Relaxed crystal structures

AgSbO3 (R-3), relaxed in HSE06:
{"group": "R-3", "cell": {"a": 5.336, "c": 17.012}, "sites": [["Ag", "6c", 0, 0, 0.3626], ["Sb", "6c", 0, 0, 0.1633], ["O", "18f", 0.3272, 0.0496, 0.2318]]}

Ag2PtO3 (C2/m), relaxed in HSE06:
{"group": "C2/m", "cell": {"a": 5.527, "b": 9.606, "c": 6.577, "beta": 107.44}, "sites": [["Pt", "4g", 0, 0.3335, 0], ["Ag", "2a", 0, 0, 0], ["Ag", "2d", 0.5, 0, 0.5], ["Ag", "4h", 0, 0.1842, 0.5], ["O", "4i", 0.4391, 0, 0.1699], ["O", "8j", 0.3726, 0.312, 0.1685]]}

AgPtO3 (Cmmm), relaxed in HSE06:
{"group": "Cmmm", "cell": {"a": 7.256, "b": 10.526, "c": 3.114}, "sites": [["Ag", "2a", 0, 0, 0], ["Ag", "2b", 0.5, 0, 0], ["Pt", "4f", 0.25, 0.25, 0.5], ["O", "4j", 0, 0.3352, 0.5], ["O", "8p", 0.2069, 0.1356, 0]]}

NaAgO2 (C2/m), relaxed in HSE06:
{"group": "C2/m", "cell": {"a": 6.528, "b": 2.961, "c": 6.466, "beta": 122.47}, "sites": [["Ag", "2a", 0, 0, 0], ["Na", "2d", 0, 0.5, 0.5], ["O", "4i", 0.3365, 0, 0.7598]]}

BaAg2O4 (I41/a), relaxed in HSE06:
{"group": "I4_1/a", "origin": 2, "cell": {"a": 6.432, "c": 10.18}, "sites": [["Ba", "4b", 0, 0.25, 0.625], ["Ag", "8c", 0, 0, 0], ["O", "16f", 0.2628, 0.1073, 0.0772]]}

AgAuO2 (C2/m), relaxed in HSE06:
{"group": "C2/m", "cell": {"a": 7.253, "b": 3.022, "c": 6.379, "beta": 115.18}, "sites": [["Ag", "2a", 0, 0, 0], ["Au", "2d", 0, 0.5, 0.5], ["O", "4i", 0.9054, 0, 0.2754]]}
